Relaxed structures from a DFT study of these cases:
- the etch reaction Cu(s) + Hhfac(g) + PMe3(g) → Cu(hfac)(PMe3)(g) + 0.5 H2(g) of bulk Cu (Fm-3m)
- the added Cu atom (originally bonded to 3 Cu) carrying 1 hfac and 1 PMe3 on Cu(111) with an adatom
- the added Cu atom (originally bonded to 3 Cu) carrying 1 hfac on Cu(111) with an adatom
- the reaction Cu* + Hhfac(g) + PMe3(g) → Cu(hfac)(PMe3)(g) + 0.5 H2(g) at the added Cu atom (originally bonded to 3 Cu) on Cu(111) with an adatom
- the reaction Cu(hfac)(PMe3)* → Cu(hfac)(PMe3)(g) at the added Cu atom (originally bonded to 3 Cu) on Cu(111) with an adatom
- the reaction Cu(hfac)* + PMe3(g) → Cu(hfac)(PMe3)* at the added Cu atom (originally bonded to 3 Cu) on Cu(111) with an adatom

They can include metastable forms and reference structures, such as a clean host or a free molecule. Learned potentials proposed many of the starting structures, and made any amorphous part.

A slab (C8Cu76F6H10O2P), relaxed in r2SCAN+rVV10 with the first 25 atoms held:
103
Lattice="12.5875 0 0 6.2938 10.9011 0 0 0 25" pbc="T T F"
Cu 1.259 0.727 6
Cu 3.776 0.727 6
Cu 6.294 0.727 6
Cu 8.811 0.727 6
Cu 11.329 0.727 6
Cu 2.518 2.907 6
Cu 5.035 2.907 6
Cu 7.553 2.907 6
Cu 10.07 2.907 6
Cu 12.588 2.907 6
Cu 3.776 5.087 6
Cu 6.294 5.087 6
Cu 8.811 5.087 6
Cu 11.329 5.087 6
Cu 13.846 5.087 6
Cu 5.035 7.267 6
Cu 7.553 7.267 6
Cu 10.07 7.267 6
Cu 12.588 7.267 6
Cu 15.105 7.267 6
Cu 6.294 9.448 6
Cu 8.811 9.448 6
Cu 11.329 9.448 6
Cu 13.846 9.448 6
Cu 16.364 9.448 6
Cu 2.52 1.454 8.031
Cu 5.036 1.459 8.033
Cu 7.552 1.455 8.032
Cu 10.068 1.453 8.031
Cu 12.588 1.453 8.031
Cu 3.776 3.636 8.033
Cu 6.296 3.636 8.034
Cu 8.819 3.637 8.046
Cu 11.328 3.635 8.035
Cu 13.84 3.635 8.041
Cu 5.034 5.814 8.033
Cu 7.555 5.813 8.044
Cu 10.063 5.807 8.027
Cu 12.594 5.807 8.03
Cu 15.1 5.815 8.047
Cu 6.295 7.993 8.035
Cu 8.814 7.988 8.043
Cu 11.328 8.002 8.011
Cu 13.843 7.986 8.048
Cu 16.362 7.993 8.036
Cu 7.554 10.173 8.035
Cu 10.07 10.182 8.031
Cu 12.588 10.181 8.031
Cu 15.103 10.172 8.035
Cu 17.623 10.173 8.032
Cu 11.324 6.572 9.996
Cu 2.517 0.002 10.073
Cu 5.035 0.011 10.072
Cu 7.553 0.003 10.072
Cu 1.264 2.169 10.058
Cu 3.777 2.181 10.069
Cu 6.295 2.182 10.07
Cu 8.808 2.175 10.064
Cu 11.329 2.167 10.057
Cu 12.588 4.343 10.098
Cu 2.521 4.355 10.071
Cu 5.036 4.361 10.069
Cu 7.554 4.357 10.075
Cu 10.078 4.355 10.11
Cu 3.775 6.536 10.069
Cu 6.293 6.537 10.07
Cu 8.82 6.534 10.096
Cu 13.831 6.53 10.11
Cu 5.035 8.718 10.067
Cu 7.554 8.719 10.071
Cu 10.072 8.74 10.053
Cu 12.582 8.741 10.055
Cu 15.102 8.719 10.071
Cu 6.294 10.896 10.069
Cu 16.362 10.895 10.065
Cu 11.4 5.276 12.038
H 10.748 1.552 12.651
H 13.525 2.295 12.753
O 12.889 6.549 12.83
O 9.972 6.502 12.881
F 14.991 8.144 13.02
F 7.834 8.034 13.094
C 10.189 7.678 13.25
C 12.65 7.716 13.217
C 11.412 8.352 13.367
C 10.563 2.169 13.535
H 9.521 2.49 13.508
P 11.655 3.623 13.502
F 9.041 9.774 13.546
F 13.744 9.839 13.532
C 13.325 2.917 13.631
H 14.057 3.726 13.646
C 8.937 8.445 13.724
C 13.888 8.512 13.679
H 11.4 9.382 13.691
H 10.741 1.57 14.431
H 13.427 2.308 14.532
F 8.755 8.23 15.043
F 14.103 8.273 14.99
C 11.392 4.385 15.138
H 10.377 4.778 15.192
H 12.088 5.217 15.256
H 11.549 3.664 15.943

A slab (C8Cu76F6H10O2P), relaxed in r2SCAN+rVV10 with the first 25 atoms held:
103
Lattice="12.5875 0 0 6.2938 10.9011 0 0 0 25" pbc="T T F"
Cu 1.259 0.727 6
Cu 3.776 0.727 6
Cu 6.294 0.727 6
Cu 8.811 0.727 6
Cu 11.329 0.727 6
Cu 2.518 2.907 6
Cu 5.035 2.907 6
Cu 7.553 2.907 6
Cu 10.07 2.907 6
Cu 12.588 2.907 6
Cu 3.776 5.087 6
Cu 6.294 5.087 6
Cu 8.811 5.087 6
Cu 11.329 5.087 6
Cu 13.846 5.087 6
Cu 5.035 7.267 6
Cu 7.553 7.267 6
Cu 10.07 7.267 6
Cu 12.588 7.267 6
Cu 15.105 7.267 6
Cu 6.294 9.448 6
Cu 8.811 9.448 6
Cu 11.329 9.448 6
Cu 13.846 9.448 6
Cu 16.364 9.448 6
Cu 2.52 1.454 8.031
Cu 5.036 1.458 8.033
Cu 7.552 1.454 8.032
Cu 10.068 1.453 8.031
Cu 12.588 1.453 8.031
Cu 3.776 3.636 8.033
Cu 6.296 3.636 8.035
Cu 8.819 3.636 8.046
Cu 11.328 3.635 8.034
Cu 13.84 3.635 8.042
Cu 5.034 5.814 8.033
Cu 7.555 5.813 8.045
Cu 10.063 5.807 8.028
Cu 12.594 5.807 8.03
Cu 15.101 5.814 8.046
Cu 6.295 7.993 8.035
Cu 8.814 7.988 8.043
Cu 11.329 8.001 8.012
Cu 13.843 7.986 8.047
Cu 16.362 7.993 8.036
Cu 7.554 10.172 8.035
Cu 10.07 10.182 8.031
Cu 12.588 10.181 8.031
Cu 15.103 10.172 8.034
Cu 17.623 10.173 8.032
Cu 11.325 6.571 9.996
Cu 2.517 0.002 10.072
Cu 5.035 0.011 10.072
Cu 7.553 0.003 10.072
Cu 1.263 2.169 10.059
Cu 3.777 2.181 10.07
Cu 6.295 2.182 10.071
Cu 8.808 2.174 10.063
Cu 11.329 2.166 10.057
Cu 12.587 4.344 10.099
Cu 2.521 4.355 10.071
Cu 5.036 4.36 10.069
Cu 7.554 4.357 10.077
Cu 10.077 4.353 10.108
Cu 3.775 6.537 10.07
Cu 6.293 6.537 10.069
Cu 8.821 6.534 10.096
Cu 13.832 6.53 10.108
Cu 5.035 8.718 10.066
Cu 7.554 8.719 10.072
Cu 10.073 8.74 10.053
Cu 12.582 8.74 10.058
Cu 15.102 8.718 10.07
Cu 6.294 10.896 10.068
Cu 16.362 10.895 10.064
Cu 11.382 5.274 12.038
H 10.656 1.563 12.64
H 13.447 2.238 12.738
O 12.872 6.54 12.832
O 9.955 6.51 12.875
F 14.984 8.12 13.025
F 7.822 8.044 13.082
C 10.177 7.687 13.239
C 12.638 7.71 13.214
C 11.403 8.355 13.357
C 10.486 2.183 13.524
H 9.451 2.529 13.497
P 11.611 3.61 13.494
F 9.036 9.792 13.491
F 13.745 9.828 13.517
C 13.265 2.864 13.616
H 14.017 3.655 13.629
C 8.928 8.468 13.7
C 13.88 8.501 13.676
H 11.397 9.386 13.676
H 10.649 1.579 14.42
H 13.355 2.252 14.516
F 8.748 8.284 15.024
F 14.088 8.273 14.99
C 11.373 4.368 15.136
H 10.365 4.78 15.199
H 12.085 5.186 15.257
H 11.521 3.637 15.934

A slab (C8Cu76F6H10O2P), relaxed in r2SCAN+rVV10 with the first 25 atoms held:
103
Lattice="12.5875 0 0 6.2938 10.9011 0 0 0 25" pbc="T T F"
Cu 1.259 0.727 6
Cu 3.776 0.727 6
Cu 6.294 0.727 6
Cu 8.811 0.727 6
Cu 11.329 0.727 6
Cu 2.518 2.907 6
Cu 5.035 2.907 6
Cu 7.553 2.907 6
Cu 10.07 2.907 6
Cu 12.588 2.907 6
Cu 3.776 5.087 6
Cu 6.294 5.087 6
Cu 8.811 5.087 6
Cu 11.329 5.087 6
Cu 13.846 5.087 6
Cu 5.035 7.267 6
Cu 7.553 7.267 6
Cu 10.07 7.267 6
Cu 12.588 7.267 6
Cu 15.105 7.267 6
Cu 6.294 9.448 6
Cu 8.811 9.448 6
Cu 11.329 9.448 6
Cu 13.846 9.448 6
Cu 16.364 9.448 6
Cu 2.516 1.453 8.031
Cu 5.033 1.453 8.027
Cu 7.555 1.456 8.035
Cu 10.068 1.456 8.038
Cu 12.585 1.453 8.033
Cu 3.775 3.632 8.027
Cu 6.301 3.638 8.038
Cu 8.808 3.637 8.041
Cu 11.322 3.635 8.037
Cu 13.847 3.632 8.029
Cu 5.037 5.815 8.035
Cu 7.552 5.809 8.04
Cu 10.074 5.815 8.04
Cu 12.586 5.816 8.04
Cu 15.106 5.814 8.033
Cu 6.295 7.991 8.039
Cu 8.809 7.989 8.032
Cu 11.332 7.991 8.033
Cu 13.848 7.995 8.035
Cu 16.364 7.995 8.034
Cu 7.551 10.174 8.034
Cu 10.069 10.178 8.027
Cu 12.588 10.176 8.034
Cu 15.106 10.174 8.033
Cu 17.622 10.174 8.035
Cu 10.075 8.731 10.04
Cu 2.517 0.002 10.067
Cu 5.035 0 10.066
Cu 7.555 0.001 10.068
Cu 10.069 0.001 10.072
Cu 12.585 0 10.07
Cu 1.26 2.176 10.064
Cu 3.772 2.178 10.067
Cu 6.283 2.168 10.05
Cu 8.811 2.185 10.08
Cu 11.33 2.176 10.065
Cu 7.528 4.346 10.11
Cu 2.518 4.36 10.063
Cu 5.019 4.357 10.053
Cu 10.074 4.363 10.082
Cu 12.595 4.358 10.052
Cu 3.777 6.541 10.068
Cu 6.295 6.536 10.08
Cu 8.814 6.548 10.069
Cu 13.852 6.542 10.071
Cu 11.338 6.552 10.09
Cu 5.035 8.72 10.072
Cu 7.549 8.726 10.065
Cu 12.594 8.726 10.068
Cu 15.107 8.722 10.07
Cu 8.713 5.06 12.081
H 6.457 1.993 12.616
H 5.013 4.487 12.657
O 10.546 4.645 12.946
O 8.831 6.975 12.914
F 13.062 3.852 13.059
F 8.774 9.603 13.127
C 11.382 5.537 13.212
C 9.922 7.511 13.206
C 11.196 6.926 13.256
F 13.76 5.881 13.362
F 10.927 9.692 13.361
H 7.981 1.806 13.492
C 7.013 2.31 13.504
P 7.26 4.111 13.465
C 5.573 4.784 13.549
H 12.042 7.551 13.5
C 12.768 5.017 13.644
H 5.617 5.874 13.57
C 9.825 8.982 13.665
H 6.456 2.016 14.396
H 5.051 4.419 14.437
F 12.779 4.816 14.977
F 9.681 9.023 15.005
C 7.927 4.47 15.124
H 8.925 4.038 15.209
H 8.012 5.551 15.245
H 7.283 4.064 15.906

A slab (C8Cu76F6H10O2P), relaxed in r2SCAN+rVV10 with the first 25 atoms held:
103
Lattice="12.5875 0 0 6.2938 10.9011 0 0 0 25" pbc="T T F"
Cu 1.259 0.727 6
Cu 3.776 0.727 6
Cu 6.294 0.727 6
Cu 8.811 0.727 6
Cu 11.329 0.727 6
Cu 2.518 2.907 6
Cu 5.035 2.907 6
Cu 7.553 2.907 6
Cu 10.07 2.907 6
Cu 12.588 2.907 6
Cu 3.776 5.087 6
Cu 6.294 5.087 6
Cu 8.811 5.087 6
Cu 11.329 5.087 6
Cu 13.846 5.087 6
Cu 5.035 7.267 6
Cu 7.553 7.267 6
Cu 10.07 7.267 6
Cu 12.588 7.267 6
Cu 15.105 7.267 6
Cu 6.294 9.448 6
Cu 8.811 9.448 6
Cu 11.329 9.448 6
Cu 13.846 9.448 6
Cu 16.364 9.448 6
Cu 2.519 1.454 8.032
Cu 5.035 1.458 8.033
Cu 7.551 1.454 8.032
Cu 10.068 1.453 8.031
Cu 12.589 1.453 8.031
Cu 3.775 3.636 8.034
Cu 6.295 3.636 8.034
Cu 8.819 3.636 8.044
Cu 11.329 3.635 8.035
Cu 13.839 3.636 8.044
Cu 5.035 5.814 8.034
Cu 7.556 5.814 8.045
Cu 10.063 5.807 8.029
Cu 12.594 5.807 8.029
Cu 15.101 5.814 8.046
Cu 6.295 7.993 8.036
Cu 8.814 7.987 8.046
Cu 11.329 8.001 8.012
Cu 13.843 7.987 8.046
Cu 16.362 7.993 8.036
Cu 7.554 10.172 8.035
Cu 10.07 10.181 8.031
Cu 12.587 10.181 8.031
Cu 15.103 10.172 8.035
Cu 17.623 10.172 8.032
Cu 11.328 6.571 9.998
Cu 2.517 0.002 10.072
Cu 5.035 0.01 10.072
Cu 7.553 0.002 10.072
Cu 1.263 2.171 10.061
Cu 3.776 2.181 10.071
Cu 6.294 2.181 10.071
Cu 8.808 2.172 10.062
Cu 11.329 2.167 10.056
Cu 10.075 4.35 10.105
Cu 12.584 4.349 10.104
Cu 2.519 4.355 10.074
Cu 5.035 4.36 10.069
Cu 7.552 4.356 10.074
Cu 3.776 6.537 10.07
Cu 6.294 6.536 10.069
Cu 8.823 6.532 10.101
Cu 13.834 6.532 10.104
Cu 5.035 8.718 10.067
Cu 7.555 8.719 10.072
Cu 10.074 8.74 10.056
Cu 12.583 8.74 10.055
Cu 15.103 8.719 10.071
Cu 6.294 10.895 10.067
Cu 16.363 10.895 10.067
Cu 11.337 5.276 12.045
H 9.923 1.839 12.694
H 12.813 1.866 12.693
O 9.876 6.521 12.859
O 12.791 6.54 12.851
F 7.748 8.081 13.048
F 14.901 8.123 13.043
C 10.096 7.694 13.237
C 12.557 7.71 13.232
C 11.323 8.358 13.367
P 11.353 3.604 13.512
F 13.662 9.826 13.547
C 9.93 2.474 13.584
C 12.794 2.498 13.585
H 9.006 3.053 13.591
H 13.709 3.093 13.595
F 8.967 9.796 13.561
C 8.845 8.466 13.706
C 13.799 8.498 13.699
H 11.317 9.388 13.692
H 9.976 1.843 14.474
H 12.757 1.864 14.473
F 8.637 8.222 15.017
F 14.008 8.263 15.01
C 11.346 4.395 15.155
H 10.455 5.018 15.247
H 12.223 5.036 15.246
H 11.354 3.65 15.953

A molecule (C8CuF6H10O2P), relaxed in r2SCAN+rVV10:
28
C8CuF6H10O2P
Cu 0.131 0.124 -0.121
O 0.043 -1.407 1.101
C -1.013 -1.797 1.657
C -0.803 -3.016 2.57
F -1.937 -3.457 3.137
F 0.053 -2.713 3.559
F -0.275 -4.035 1.874
C -2.298 -1.262 1.546
C -2.568 -0.151 0.746
C -4.01 0.376 0.687
F -4.06 1.644 1.125
F -4.869 -0.342 1.429
F -4.46 0.365 -0.577
O -1.771 0.513 0.036
H -3.104 -1.72 2.095
P 1.74 0.962 -1.176
C 1.633 0.827 -2.992
C 2.012 2.749 -0.926
C 3.391 0.266 -0.83
H 0.728 1.323 -3.342
H 1.579 -0.223 -3.278
H 2.504 1.283 -3.468
H 2.866 3.099 -1.509
H 2.196 2.946 0.13
H 1.12 3.298 -1.224
H 4.162 0.757 -1.428
H 3.387 -0.801 -1.049
H 3.623 0.39 0.228
